Relaxed structures: P42/mnm TaO2(101) on Fm-3m Xe(111)

4 cells of TaO2(101) on 7 of Xe(111), with [1-2-1] along [2-31]; the film is strained by +0.2% and +0.2% in the plane and −0.1% along its normal. The learned potential PET-MAD placed the film on the substrate, for up to three pairs of terminations. DFT then relaxed up to 6 Å on each side of the interface, with the rest of the substrate held and the rest of the film rigid, and the same atoms of each slab alone.

The interface (80 O, 40 Ta and 42 Xe atoms), relaxed in r2SCAN+rVV10:
162
Lattice="-2.1641 11.2449 0 -8.6563 -7.4966 0 0 0 46.08" pbc="T T F"
Xe -8.665 -2.508 7.04
Xe -4.337 -2.508 7.04
Xe -6.501 1.241 7.04
Xe -2.173 1.241 7.04
Xe -8.665 4.989 7.04
Xe -4.337 4.989 7.04
Xe -2.173 8.737 7.04
Xe -8.668 -4.999 10.653
Xe -6.504 -1.25 10.653
Xe -2.176 -1.25 10.653
Xe -8.668 2.498 10.653
Xe -4.34 2.498 10.653
Xe -6.504 6.246 10.653
Xe -2.176 6.246 10.653
Xe -6.492 -3.748 14.264
Xe -8.656 0 14.264
Xe -4.328 0 14.264
Xe 0 0 14.264
Xe -6.492 3.748 14.264
Xe -2.164 3.748 14.264
Xe -4.328 7.497 14.264
Xe -8.656 -2.499 17.798
Xe -4.328 -2.499 17.798
Xe -6.492 1.249 17.798
Xe -2.164 1.249 17.798
Xe -8.656 4.998 17.798
Xe -4.328 4.998 17.798
Xe -2.164 8.746 17.798
Xe -8.748 -5.044 21.196
Xe -2.172 -1.27 21.342
Xe -6.444 -1.21 21.334
Xe -8.58 2.451 21.4
Xe -1.998 6.184 21.408
Xe -6.549 6.217 21.482
Xe -4.311 2.517 21.768
Xe -8.616 -7.454 24.66
Xe -6.932 -3.606 24.665
Xe -3.965 7.557 24.777
Xe -4.412 -0.499 25.164
Xe -8.589 0.21 25.649
Xe -2.304 3.348 25.569
Xe -6.678 4.495 25.575
O -5.517 -3.315 27.846
O -9.333 3.213 27.843
O -2.302 6.036 27.843
O -8.316 -2.642 27.854
O -1.296 0.179 27.854
O -3.907 1.382 27.896
O -6.689 2.027 27.876
O -5.077 6.731 27.892
Ta -9.092 -1.086 28.609
Ta -2.05 1.729 28.647
Ta -7.467 3.593 28.606
Ta -7.071 -4.03 28.667
Ta -3.691 -2.973 28.672
Ta -5.449 0.647 28.687
Ta -3.83 5.337 28.69
Ta -2.227 10.025 28.669
O -8.79 -5.089 29.034
O -7.172 -0.418 29.024
O -5.544 4.262 29.019
O -8.172 5.487 29.043
O -3.943 8.96 29.038
O -4.381 -1.077 29.073
O -9.813 0.801 29.053
O -2.76 3.616 29.086
O -6.98 -3.12 30.399
O -9.595 -1.865 30.359
O -2.551 0.948 30.379
O -5.37 1.559 30.414
O -7.969 2.824 30.36
O -3.734 6.237 30.417
O -6.33 7.509 30.407
O -2.105 10.925 30.4
Ta -5.83 -4.744 30.937
Ta -7.702 -1.299 30.875
Ta -0.644 1.501 30.909
Ta -9.607 1.812 30.932
Ta -6.079 3.389 30.874
Ta -4.422 8.059 30.936
Ta -4.202 -0.053 30.964
Ta -2.572 4.625 30.966
O -7.362 -5.679 31.739
O -2.875 -1.511 31.741
O -5.761 -0.999 31.735
O -8.273 0.363 31.741
O -1.242 3.168 31.743
O -4.141 3.687 31.734
O -6.662 5.047 31.739
O -2.481 8.383 31.744
O -5.636 -3.659 32.793
O -8.163 -2.263 32.77
O -1.141 0.537 32.779
O -4.012 1.035 32.799
O -6.54 2.424 32.773
O -9.409 2.902 32.787
O -2.385 5.718 32.797
O -4.934 7.095 32.793
Ta -7.957 -6.54 33.428
Ta -6.334 -1.854 33.428
Ta -2.817 -0.448 33.427
Ta -8.227 1.426 33.427
Ta -4.711 2.831 33.428
Ta -1.194 4.237 33.427
Ta -6.604 6.111 33.427
Ta -3.088 7.516 33.428
O -8.568 -4.705 34.177
O -4.433 -1.512 34.177
O -6.945 -0.019 34.177
O -9.843 0.362 34.177
O -2.809 3.173 34.177
O -5.322 4.666 34.177
O -8.22 5.047 34.177
O -3.699 9.351 34.177
O -6.626 -2.791 35.205
O -9.501 -2.346 35.207
O -2.468 0.466 35.207
O -5.003 1.895 35.205
O -7.878 2.34 35.207
O -10.413 3.769 35.205
O -3.38 6.58 35.205
O -6.255 7.025 35.207
Ta -8.133 -3.76 36.036
Ta -4.677 -2.526 36.037
Ta -1.099 -0.949 36.036
Ta -6.509 0.925 36.036
Ta -3.054 2.16 36.037
Ta -8.465 4.034 36.037
Ta -4.886 5.61 36.036
Ta -1.431 6.845 36.037
O -7.021 -5.412 36.535
O -2.78 -1.917 36.536
O -5.398 -0.726 36.535
O -8.191 -0.043 36.536
O -1.157 2.768 36.536
O -3.775 3.959 36.535
O -6.567 4.642 36.536
O -2.152 8.644 36.535
O -5.231 -3.389 37.87
O -8.034 -2.738 37.866
O -1.001 0.073 37.866
O -3.608 1.296 37.87
O -6.411 1.947 37.866
O -9.018 3.17 37.87
O -1.985 5.982 37.87
O -4.788 6.632 37.866
Ta -6.951 -4.444 38.291
Ta -3.324 -2.719 38.292
Ta -8.734 -0.845 38.292
Ta -5.328 0.241 38.291
Ta -1.701 1.966 38.292
Ta -7.111 3.84 38.292
Ta -3.704 4.926 38.291
Ta -2.082 9.612 38.291
O -8.488 -5.174 39.046
O -4.079 -1.196 39.05
O -6.865 -0.489 39.046
O -9.489 0.678 39.05
O -2.456 3.489 39.05
O -5.242 4.197 39.046
O -7.866 5.363 39.05
O -3.619 8.882 39.046

The strained slab of P42/mnm TaO2(101) alone (80 O and 40 Ta atoms), relaxed in r2SCAN+rVV10:
120
Lattice="-2.1641 11.2449 0 -8.6563 -7.4966 0 0 0 25.6" pbc="T T F"
O -5.527 -3.318 7.172
O -8.312 -2.607 7.173
O -1.279 0.203 7.174
O -3.904 1.367 7.173
O -6.689 2.077 7.173
O -9.315 3.242 7.173
O -2.281 6.053 7.173
O -5.067 6.762 7.174
Ta -7.096 -4.023 7.969
Ta -3.701 -2.963 7.973
Ta -9.111 -1.089 7.973
Ta -5.473 0.663 7.97
Ta -2.078 1.722 7.973
Ta -7.488 3.596 7.973
Ta -3.85 5.348 7.97
Ta -2.227 10.033 7.97
O -8.819 -5.078 8.358
O -4.397 -1.066 8.357
O -7.196 -0.393 8.358
O -9.808 0.808 8.357
O -2.774 3.619 8.357
O -5.573 4.294 8.358
O -8.184 5.493 8.357
O -3.95 8.978 8.358
O -7.002 -3.115 9.696
O -9.593 -1.856 9.702
O -2.559 0.955 9.702
O -5.379 1.57 9.697
O -7.97 2.829 9.701
O -3.756 6.256 9.697
O -6.347 7.514 9.701
O -2.132 10.941 9.697
Ta -5.853 -4.731 10.242
Ta -7.689 -1.298 10.249
Ta -4.229 -0.045 10.243
Ta -0.656 1.513 10.249
Ta -9.64 1.829 10.243
Ta -6.066 3.387 10.249
Ta -2.607 4.64 10.242
Ta -4.444 8.072 10.249
O -7.374 -5.664 11.049
O -2.903 -1.494 11.047
O -5.751 -0.979 11.048
O -8.313 0.38 11.047
O -1.28 3.192 11.047
O -4.128 3.707 11.048
O -6.69 5.066 11.047
O -2.505 8.391 11.048
O -5.674 -3.642 12.091
O -8.228 -2.265 12.094
O -1.195 0.547 12.094
O -4.051 1.043 12.092
O -6.605 2.421 12.094
O -9.461 2.917 12.092
O -2.428 5.729 12.092
O -4.982 7.106 12.094
Ta -8.006 -6.523 12.732
Ta -6.383 -1.837 12.732
Ta -2.866 -0.431 12.731
Ta -8.276 1.443 12.731
Ta -4.76 2.848 12.732
Ta -1.243 4.254 12.731
Ta -6.653 6.128 12.731
Ta -3.137 7.533 12.732
O -8.617 -4.688 13.481
O -4.481 -1.495 13.481
O -6.994 -0.002 13.481
O -9.891 0.379 13.481
O -2.858 3.19 13.481
O -5.371 4.683 13.481
O -8.268 5.064 13.481
O -3.748 9.368 13.481
O -6.675 -2.774 14.509
O -9.549 -2.329 14.511
O -2.516 0.483 14.511
O -5.051 1.912 14.509
O -7.926 2.357 14.511
O -10.462 3.786 14.509
O -3.429 6.597 14.509
O -6.303 7.042 14.511
Ta -8.181 -3.743 15.34
Ta -4.726 -2.509 15.341
Ta -1.148 -0.932 15.34
Ta -6.558 0.942 15.34
Ta -3.103 2.177 15.341
Ta -8.513 4.051 15.341
Ta -4.935 5.627 15.34
Ta -1.48 6.862 15.341
O -7.07 -5.395 15.839
O -2.829 -1.901 15.84
O -5.447 -0.709 15.839
O -8.239 -0.026 15.84
O -1.206 2.785 15.84
O -3.824 3.976 15.839
O -6.616 4.659 15.84
O -2.201 8.661 15.839
O -5.28 -3.372 17.174
O -8.082 -2.721 17.169
O -1.049 0.09 17.169
O -3.657 1.313 17.174
O -6.459 1.964 17.169
O -9.067 3.187 17.174
O -2.034 5.999 17.174
O -4.836 6.649 17.169
Ta -6.999 -4.427 17.595
Ta -3.372 -2.703 17.596
Ta -8.783 -0.828 17.596
Ta -5.376 0.258 17.595
Ta -1.749 1.983 17.596
Ta -7.16 3.857 17.596
Ta -3.753 4.943 17.595
Ta -2.13 9.629 17.595
O -8.536 -5.157 18.35
O -4.127 -1.179 18.354
O -6.913 -0.472 18.35
O -9.538 0.695 18.354
O -2.504 3.506 18.354
O -5.29 4.214 18.35
O -7.915 5.38 18.354
O -3.667 8.899 18.35
